Relaxed structures: Ge0.90625Sn0.09375/Si0.46875Ge0.53125 on Si0.5Ge0.5(001)

Each layer is strained to the substrate's lattice, and an alloy is one quasirandom cell.

A superlattice of the two layers (Ge73Si20Sn3), relaxed in r2SCAN:
96
Lattice="7.8362 0 0 0 7.8362 0 0 0 34.2711" pbc="T T T"
Ge 3.937 7.835 0.739
Ge 7.82 0.004 0.79
Ge 3.938 3.915 0.76
Ge 7.819 3.909 0.812
Ge 1.975 0.011 2.163
Ge 1.975 3.905 2.206
Ge 5.864 7.827 2.238
Ge 5.863 3.922 2.256
Ge 1.982 1.932 3.631
Ge 1.965 5.902 3.596
Ge 5.859 1.952 3.682
Ge 5.869 5.879 3.704
Ge 0.025 1.932 5.061
Ge 3.897 1.935 5.129
Ge 0.05 5.895 5.082
Ge 3.865 5.898 5.097
Ge 0.108 3.9 6.459
Ge 3.804 3.931 6.507
Ge 0.028 0.01 6.551
Ge 3.896 7.818 6.6
Ge 1.934 3.889 8.049
Sn 5.895 3.976 7.969
Ge 5.902 7.795 7.979
Ge 1.94 0.021 8.066
Ge 1.882 5.871 9.457
Ge 5.982 5.972 9.538
Ge 1.953 1.957 9.571
Sn 5.863 1.884 9.665
Ge 0.036 5.9 11.033
Sn 3.909 5.895 11.036
Ge 0.107 1.947 11.142
Ge 3.794 1.941 11.165
Ge 0.027 3.946 12.516
Ge 3.892 3.863 12.612
Ge 0.049 7.816 12.552
Ge 3.871 0.053 12.652
Ge 5.902 0.018 13.988
Ge 1.934 3.936 14.039
Ge 5.901 3.901 13.974
Ge 1.933 7.823 14.079
Ge 5.91 1.967 15.448
Ge 5.882 5.871 15.411
Ge 1.928 1.967 15.473
Ge 1.951 5.873 15.505
Ge 3.925 1.966 16.863
Ge 7.83 1.966 16.93
Ge 3.944 5.875 16.887
Ge 7.807 5.874 16.909
Ge 3.955 0.009 18.314
Ge 3.908 3.913 18.322
Ge 0.008 3.924 18.363
Ge 7.797 7.834 18.353
Si 1.971 3.924 19.723
Ge 1.971 7.83 19.729
Si 5.863 0.026 19.757
Ge 5.862 3.894 19.777
Si 5.85 1.927 21.143
Ge 1.985 1.991 21.125
Ge 1.989 5.844 21.146
Ge 5.846 5.913 21.154
Si 3.938 1.957 22.518
Ge 7.812 1.957 22.527
Ge 0.001 5.877 22.569
Si 3.917 5.877 22.563
Si 0.026 0.013 23.927
Si 3.891 0.013 23.872
Si 3.949 3.904 23.87
Si 7.805 3.904 23.926
Si 1.974 0.031 25.254
Ge 5.862 0.027 25.259
Ge 1.974 3.887 25.254
Si 5.862 3.889 25.257
Si 1.988 1.93 26.642
Si 5.848 1.987 26.644
Ge 5.846 5.844 26.645
Ge 1.988 5.909 26.644
Ge 0.001 1.958 28
Si 3.917 1.958 27.996
Si 3.92 5.878 28.047
Ge 7.833 5.878 28.055
Ge 3.954 0.013 29.405
Ge 3.885 3.905 29.401
Ge 7.8 0.016 29.471
Ge 0.031 3.902 29.467
Ge 1.978 0.006 30.836
Si 1.978 3.908 30.845
Ge 5.857 3.885 30.841
Si 5.856 0.031 30.861
Si 5.842 1.94 32.237
Ge 1.993 5.848 32.242
Ge 5.844 5.896 32.229
Ge 1.994 1.983 32.258
Si 3.955 1.962 33.636
Ge 7.798 1.962 33.624
Si 3.927 5.87 33.648
Ge 7.829 5.869 33.644
